Relaxed structures: C2/m Ta2Te3(20-1) on Pm-3m MgPd(110)

3 cells of Ta2Te3(20-1) on 8 of MgPd(110), with [1-12] along [1-13]; the film is strained by +3.1% and −0.1% in the plane and −1.6% along its normal. The learned potential PET-MAD placed the film on the substrate, for up to three pairs of terminations. DFT then relaxed up to 6 Å on each side of the interface, with the rest of the substrate held and the rest of the film rigid, and the same atoms of each slab alone.

The interface (48 Mg, 48 Pd, 24 Ta and 36 Te atoms), relaxed in r2SCAN+rVV10:
156
Lattice="-9.4266 -4.4437 0 6.2844 -8.8875 0 0 0 38.4" pbc="T T F"
Mg -3.143 -11.108 6.575
Mg 0 -11.108 6.575
Mg -6.285 -6.664 6.575
Mg -3.143 -6.664 6.575
Mg 0 -6.664 6.575
Mg 3.142 -6.664 6.575
Mg -3.143 -2.22 6.575
Mg 0 -2.22 6.575
Pd -4.713 -8.887 6.804
Pd -1.571 -8.887 6.804
Pd 1.571 -8.887 6.804
Pd 4.714 -8.887 6.804
Pd -7.855 -4.443 6.804
Pd -4.713 -4.443 6.804
Pd -1.571 -4.443 6.804
Pd 1.571 -4.443 6.804
Pd -1.571 -11.111 8.865
Mg -3.142 -8.889 8.901
Mg 0 -8.889 8.901
Mg 3.142 -8.889 8.901
Pd -4.713 -6.667 8.865
Pd -1.571 -6.667 8.865
Pd 1.571 -6.667 8.865
Pd 4.714 -6.667 8.865
Mg -6.284 -4.445 8.901
Mg -3.142 -4.445 8.901
Mg 0 -4.445 8.901
Mg 3.142 -4.445 8.901
Pd -4.713 -2.223 8.865
Pd -1.571 -2.223 8.865
Pd 1.571 -2.223 8.865
Mg 0 -0.001 8.901
Mg -3.142 -11.109 11.084
Mg 0 -11.109 11.084
Pd -4.713 -8.887 11.084
Pd -1.571 -8.887 11.084
Pd 1.571 -8.887 11.084
Pd 4.713 -8.887 11.084
Mg -6.284 -6.666 11.084
Mg -3.142 -6.666 11.084
Mg 0 -6.666 11.084
Mg 3.142 -6.666 11.084
Pd -7.856 -4.444 11.084
Pd -4.713 -4.444 11.084
Pd -1.571 -4.444 11.084
Pd 1.571 -4.444 11.084
Mg -3.142 -2.222 11.084
Mg 0 -2.222 11.084
Pd -1.551 -11.116 13.288
Mg -3.126 -8.894 13.309
Mg 0.017 -8.893 13.336
Mg 3.12 -8.88 13.331
Mg 6.265 -8.879 13.303
Pd -4.693 -6.67 13.255
Pd -1.553 -6.677 13.299
Pd 1.548 -6.663 13.313
Pd 4.689 -6.656 13.288
Mg -6.267 -4.44 13.292
Mg -3.122 -4.443 13.314
Mg -0.012 -4.443 13.325
Mg 3.123 -4.448 13.297
Pd -4.694 -2.228 13.303
Pd -1.587 -2.209 13.3
Pd 1.552 -2.216 13.257
Mg -3.143 -11.105 15.444
Mg -6.283 -6.667 15.398
Mg 0.043 -11.113 15.52
Pd -4.729 -8.865 15.498
Mg -3.11 -6.666 15.479
Mg 3.094 -6.658 15.519
Pd -7.839 -4.462 15.485
Pd -4.685 -4.454 15.526
Mg -0.03 -2.221 15.48
Pd -1.535 -8.905 15.571
Pd 1.565 -8.893 15.642
Pd 4.672 -8.863 15.553
Mg -0.015 -6.666 15.579
Pd -1.574 -4.435 15.585
Pd 1.556 -4.437 15.553
Mg -3.135 -2.214 15.561
Pd -7.791 -6.688 17.53
Pd -4.774 -6.624 17.531
Pd -4.697 -11.101 17.572
Pd -1.604 -11.121 17.578
Mg -0.034 -0.071 17.64
Mg -3.1 -8.808 17.669
Mg -6.289 -4.393 17.713
Pd -1.52 -2.265 17.738
Mg 3.144 -8.888 17.849
Pd -1.669 -6.575 17.753
Pd 1.552 -6.626 17.756
Mg 3.154 -4.48 17.768
Mg -3.158 -4.421 17.842
Mg 0.011 -4.441 17.84
Pd -4.678 -2.275 17.761
Mg -0.007 -8.877 17.86
Te -6.301 -6.66 19.862
Te -2.064 -12.439 20.011
Te -4.295 -9.743 20.001
Te -2.488 -6.249 20.497
Te -4.613 -3.165 20.546
Te -0.794 -2.688 20.528
Te 1.327 -5.767 20.561
Te -0.439 -9.16 20.671
Te 3.402 -8.666 20.726
Ta -6.048 -8.656 21.833
Ta -8.094 -5.691 21.827
Ta -3.896 -11.647 21.947
Ta -2.833 -8.635 22.13
Ta -4.914 -5.651 22.065
Ta -0.699 -11.59 22.196
Ta -0.439 -6.907 22.442
Ta -2.483 -3.978 22.386
Ta 1.644 -9.907 22.494
Ta 0.583 -3.982 22.704
Ta 2.672 -6.914 22.771
Ta -1.45 -1.059 22.753
Te -4.594 -9.84 23.941
Te -6.659 -6.888 23.89
Te -2.851 -6.403 23.941
Te -2.447 -12.87 23.974
Te -0.754 -9.356 24.035
Te -4.884 -3.472 23.985
Te 3.001 -8.951 24.688
Te 0.906 -5.988 24.688
Te -1.189 -3.026 24.688
Te -2.776 -10.857 27.088
Te -4.871 -7.895 27.088
Te -6.966 -4.932 27.088
Te 0.991 -10.417 27.779
Te -1.104 -7.455 27.779
Te -3.199 -4.492 27.779
Te 2.737 -6.959 27.895
Te 0.642 -3.997 27.895
Te -1.453 -1.034 27.895
Ta -2.475 -12.876 29.013
Ta -4.57 -9.913 29.013
Ta -6.665 -6.951 29.013
Ta -1.423 -9.906 29.305
Ta -3.518 -6.943 29.305
Ta -5.613 -3.981 29.305
Ta 0.969 -8.21 29.656
Ta -1.125 -5.248 29.656
Ta -3.22 -2.285 29.656
Ta 4.115 -8.206 30.003
Ta 2.021 -5.244 30.003
Ta -0.074 -2.281 30.003
Te -3.178 -11.147 31.122
Te -5.273 -8.184 31.122
Te -7.368 -5.222 31.122
Te 0.65 -10.659 31.178
Te -1.445 -7.696 31.178
Te -3.54 -4.734 31.178
Te 2.284 -7.276 31.917
Te 0.189 -4.313 31.917
Te -1.906 -1.351 31.917

The strained slab of C2/m Ta2Te3(20-1) alone (24 Ta and 36 Te atoms), relaxed in r2SCAN+rVV10:
60
Lattice="-9.4266 -4.4437 0 6.2844 -8.8875 0 0 0 25.6" pbc="T T F"
Te -2.068 -12.54 6.797
Te -4.163 -9.578 6.797
Te -6.258 -6.615 6.797
Te -0.437 -9.167 7.525
Te -2.532 -6.204 7.524
Te -4.626 -3.242 7.525
Te 3.41 -8.675 7.556
Te 1.315 -5.712 7.556
Te -0.779 -2.75 7.555
Ta -3.849 -11.572 8.736
Ta -5.943 -8.609 8.735
Ta -8.037 -5.647 8.735
Ta -0.763 -11.623 9.069
Ta -2.857 -8.661 9.069
Ta -4.952 -5.698 9.07
Ta 1.678 -9.889 9.377
Ta -0.418 -6.927 9.376
Ta -2.512 -3.965 9.376
Ta 2.675 -6.972 9.653
Ta 0.58 -4.01 9.654
Ta -1.514 -1.048 9.653
Te -2.52 -12.857 10.834
Te -4.616 -9.893 10.834
Te -6.71 -6.931 10.834
Te -0.74 -9.381 10.915
Te -2.834 -6.418 10.915
Te -4.929 -3.456 10.915
Te 3.009 -8.95 11.6
Te 0.914 -5.988 11.6
Te -1.18 -3.025 11.6
Te -2.768 -10.857 13.999
Te -4.863 -7.894 13.999
Te -6.957 -4.932 13.999
Te 0.999 -10.417 14.691
Te -1.095 -7.454 14.691
Te -3.19 -4.492 14.691
Te 2.745 -6.959 14.807
Te 0.65 -3.996 14.807
Te -1.444 -1.034 14.807
Ta -2.467 -12.875 15.925
Ta -4.562 -9.913 15.925
Ta -6.656 -6.95 15.925
Ta -1.415 -9.905 16.217
Ta -3.51 -6.943 16.217
Ta -5.604 -3.98 16.217
Ta 0.978 -8.21 16.568
Ta -1.117 -5.247 16.568
Ta -3.212 -2.285 16.568
Ta 4.124 -8.206 16.915
Ta 2.029 -5.243 16.915
Ta -0.066 -2.281 16.915
Te -3.17 -11.146 18.034
Te -5.264 -8.184 18.034
Te -7.359 -5.221 18.034
Te 0.658 -10.658 18.09
Te -1.437 -7.696 18.09
Te -3.531 -4.733 18.09
Te 2.292 -7.275 18.829
Te 0.198 -4.313 18.829
Te -1.897 -1.35 18.829
